Relaxed structures: Fm-3m Au(111) on Fm-3m VH2(111)

1 cell of Au(111) on 1 of VH2(111), with [1-10] along [10-1]; the film is strained by +1.7% and +1.7% in the plane and −2.3% along its normal. The learned potential PET-MAD placed the film on the substrate, for up to three pairs of terminations. DFT then relaxed up to 6 Å on each side of the interface, with the rest of the substrate held and the rest of the film rigid, and the same atoms of each slab alone.

The interface (5 Au, 8 H and 4 V atoms), relaxed in r2SCAN+rVV10:
17
Lattice="2.9569 0 0 -1.4785 2.5608 0 0 0 33.6" pbc="T T F"
H 0 1.697 7.046
V 1.479 2.552 7.815
H 1.477 0.845 8.341
H 1.477 2.558 9.555
V 1.476 0.853 10.163
H -0.002 1.705 10.754
H 1.482 0.849 11.97
V 0.003 1.703 12.571
H -1.474 2.555 13.158
H 0.012 1.698 14.353
V -1.465 2.55 14.948
H 1.493 0.843 15.454
Au 0.016 1.694 17.271
Au 1.482 0.846 19.577
Au 2.944 0 21.881
Au -0.013 1.704 24.191
Au 1.467 0.852 26.554

The slab of Fm-3m VH2(111) alone (8 H and 4 V atoms), relaxed in r2SCAN+rVV10:
12
Lattice="2.9569 0 0 -1.4785 2.5608 0 0 0 22.4" pbc="T T F"
H 0 1.697 6.883
V 1.479 2.552 7.651
H 1.477 0.845 8.177
H 1.477 2.558 9.391
V 1.476 0.853 9.999
H -0.002 1.705 10.591
H 1.485 0.848 11.808
V 0.006 1.702 12.405
H -1.474 2.556 13.007
H 0.016 1.695 14.228
V -1.463 2.549 14.752
H 1.492 0.843 15.562

The strained slab of Fm-3m Au(111) alone (5 Au atoms), relaxed in r2SCAN+rVV10:
5
Lattice="2.9569 0 0 -1.4785 2.5608 0 0 0 22.4" pbc="T T F"
Au -0.016 1.706 6.59
Au 1.476 0.845 8.908
Au 1.478 2.549 11.199
Au 0 1.692 13.509
Au 1.479 0.84 15.872
